Relaxed structures from a DFT study of the fcc Rh(111) / 7.1 F atoms per nm² / fcc Rh(111) junction

They can include metastable forms and reference structures, such as a clean host or a free molecule. Learned potentials proposed many of the starting structures, and made any amorphous part.

One of the parted halves (F3Rh42), relaxed in r2SCAN with the first 18 atoms held:
45
Lattice="8.0627 0 0 -4.0313 6.9825 0 0 0 33" pbc="T T F"
Rh 0 1.552 6.5
Rh 2.688 1.552 6.5
Rh 5.375 1.552 6.5
Rh -1.344 3.879 6.5
Rh 1.344 3.879 6.5
Rh 4.031 3.879 6.5
Rh -2.688 6.207 6.5
Rh 0 6.207 6.5
Rh 2.688 6.207 6.5
Rh 1.344 0.776 8.694
Rh 4.031 0.776 8.694
Rh 6.719 0.776 8.694
Rh 0 3.103 8.694
Rh 2.688 3.103 8.694
Rh 5.375 3.103 8.694
Rh -1.344 5.431 8.694
Rh 1.344 5.431 8.694
Rh 4.031 5.431 8.694
Rh 0.01 4.647 10.849
Rh 1.344 2.322 10.881
Rh 4.027 2.324 10.856
Rh 6.705 2.335 10.868
Rh -2.687 4.658 10.856
Rh 2.685 4.654 10.891
Rh -4.028 6.98 10.881
Rh -1.332 6.974 10.857
Rh 1.354 6.976 10.85
Rh -0.032 6.225 13.044
Rh 0.03 1.535 13.062
Rh 2.67 1.559 13.07
Rh 5.369 1.579 13.062
Rh 1.381 3.84 13.075
Rh -1.372 3.872 13.064
Rh 4.019 3.888 13.062
Rh -2.701 6.219 13.068
Rh 2.74 6.195 13.076
Rh 1.273 5.47 15.1
Rh 3.978 0.711 15.164
Rh 6.659 0.755 15.176
Rh 5.331 3.125 15.203
Rh -0.014 3.168 15.178
Rh -1.313 5.515 15.167
F 0.196 1.442 16.316
F 3.816 2.308 16.41
F -2.793 4.858 16.392

One of the parted halves (FRh45), relaxed in r2SCAN with the first 18 atoms held:
46
Lattice="8.0627 0 0 -4.0313 6.9825 0 0 0 33" pbc="T T F"
Rh -1.084 2.183 24.126
Rh 1.603 2.183 24.126
Rh 4.291 2.183 24.126
Rh -2.428 4.51 24.126
Rh 0.259 4.51 24.126
Rh 2.947 4.51 24.126
Rh -3.772 6.837 24.126
Rh -1.084 6.837 24.126
Rh 1.603 6.837 24.126
Rh 0.259 1.407 26.321
Rh 2.947 1.407 26.321
Rh 5.635 1.407 26.321
Rh -1.084 3.734 26.321
Rh 1.603 3.734 26.321
Rh 4.291 3.734 26.321
Rh -2.428 6.062 26.321
Rh 0.259 6.062 26.321
Rh 2.947 6.062 26.321
F 1.611 5.272 16.03
Rh -1.084 2.177 17.599
Rh 1.603 2.158 17.61
Rh 4.288 2.177 17.6
Rh -2.429 4.506 17.601
Rh 0.22 4.484 17.586
Rh 2.984 4.485 17.584
Rh -3.755 6.843 17.612
Rh -1.101 6.842 17.611
Rh 1.603 6.873 17.587
Rh 5.634 1.382 19.717
Rh -1.067 3.741 19.718
Rh 4.272 3.742 19.718
Rh 0.261 1.402 19.755
Rh 2.945 1.402 19.756
Rh 1.603 3.732 19.77
Rh -2.429 6.061 19.757
Rh 0.261 6.057 19.769
Rh 2.945 6.057 19.769
Rh 1.603 0.63 21.945
Rh 4.294 0.636 21.939
Rh 6.975 0.636 21.939
Rh 0.252 2.956 21.939
Rh 2.955 2.956 21.939
Rh -1.089 5.279 21.939
Rh 1.603 5.284 21.95
Rh 4.296 5.279 21.939
Rh 5.635 2.956 21.957

One of the parted halves (F4Rh42, net moment 3.4 μB), relaxed in r2SCAN with the first 18 atoms held:
46
Lattice="8.0627 0 0 -4.0313 6.9825 0 0 0 33" pbc="T T F"
Rh 0 1.552 6.5
Rh 2.688 1.552 6.5
Rh 5.375 1.552 6.5
Rh -1.344 3.879 6.5
Rh 1.344 3.879 6.5
Rh 4.031 3.879 6.5
Rh -2.688 6.207 6.5
Rh 0 6.207 6.5
Rh 2.688 6.207 6.5
Rh 1.344 0.776 8.694
Rh 4.031 0.776 8.694
Rh 6.719 0.776 8.694
Rh 0 3.103 8.694
Rh 2.688 3.103 8.694
Rh 5.375 3.103 8.694
Rh -1.344 5.431 8.694
Rh 1.344 5.431 8.694
Rh 4.031 5.431 8.694
Rh 0.007 4.653 10.847
Rh 1.357 6.978 10.847
Rh 2.692 0 10.856
Rh 1.342 2.327 10.884
Rh 4.027 2.324 10.864
Rh 6.71 2.331 10.877
Rh -2.685 4.66 10.868
Rh 2.693 4.654 10.886
Rh 4.033 6.978 10.88
Rh 0.034 1.543 13.081
Rh 2.67 1.554 13.08
Rh 5.371 1.575 13.059
Rh -1.353 3.86 13.084
Rh 1.362 3.855 13.065
Rh 4.028 3.882 13.068
Rh -2.696 6.219 13.073
Rh -0.018 6.217 13.054
Rh 2.718 6.187 13.082
Rh -1.345 5.521 15.148
Rh 3.99 0.72 15.154
Rh 6.677 0.75 15.177
Rh 5.334 3.117 15.213
Rh 1.313 5.492 15.159
Rh 0.007 3.115 15.251
F 3.867 2.264 16.458
F -2.728 4.817 16.451
F -0.105 1.432 16.595
F 1.249 4.169 16.685
